Relaxed crystal structures

ScRhF6 (R-3), relaxed in r2SCAN:
{"group": "R-3", "cell": {"a": 5.121, "c": 13.945}, "sites": [["Sc", "3a", 0, 0, 0], ["Rh", "3b", 0, 0, 0.5], ["F", "18f", 0.0053, 0.3712, 0.2494]]}

ZnZrF6 (R-3), relaxed in r2SCAN:
{"group": "R-3", "cell": {"a": 5.385, "c": 14.034}, "sites": [["Zn", "3a", 0, 0, 0], ["Zr", "3b", 0, 0, 0.5], ["F", "18f", -0.0004, 0.4014, 0.2497]]}

ZnZrF6 (Fm-3m), relaxed in r2SCAN:
{"group": "Fm-3m", "cell": {"a": 8.054}, "sites": [["Zn", "4a", 0, 0, 0], ["Zr", "4b", 0.5, 0.5, 0.5], ["F", "24e", 0.2502, 0, 0]]}

NaSbF6 (R-3), relaxed in r2SCAN:
{"group": "R-3", "cell": {"a": 5.325, "c": 14.819}, "sites": [["Na", "3a", 0, 0, 0], ["Sb", "3b", 0, 0, 0.5], ["F", "18f", 0.0324, 0.3897, 0.2408]]}

NaNbF6 (R-3), relaxed in r2SCAN:
{"group": "R-3", "cell": {"a": 5.62, "c": 14.609}, "sites": [["Na", "3a", 0, 0, 0], ["Nb", "3b", 0, 0, 0.5], ["F", "18f", 0.0304, 0.4277, 0.242]]}

SrSnF6 (R-3), relaxed in r2SCAN:
{"group": "R-3", "cell": {"a": 6.019, "c": 15.208}, "sites": [["Sr", "3a", 0, 0, 0], ["Sn", "3b", 0, 0, 0.5], ["F", "18f", 0.0354, 0.4482, 0.2415]]}

SrPtF6 (R-3), relaxed in r2SCAN:
{"group": "R-3", "cell": {"a": 5.317, "c": 15.397}, "sites": [["Sr", "3a", 0, 0, 0], ["Pt", "3b", 0, 0, 0.5], ["F", "18f", 0.0537, 0.3607, 0.2415]]}

YInF6 (R-3), relaxed in r2SCAN:
{"group": "R-3", "cell": {"a": 5.857, "c": 14.732}, "sites": [["Y", "3a", 0, 0, 0], ["In", "3b", 0, 0, 0.5], ["F", "18f", 0.0083, 0.4395, 0.2481]]}
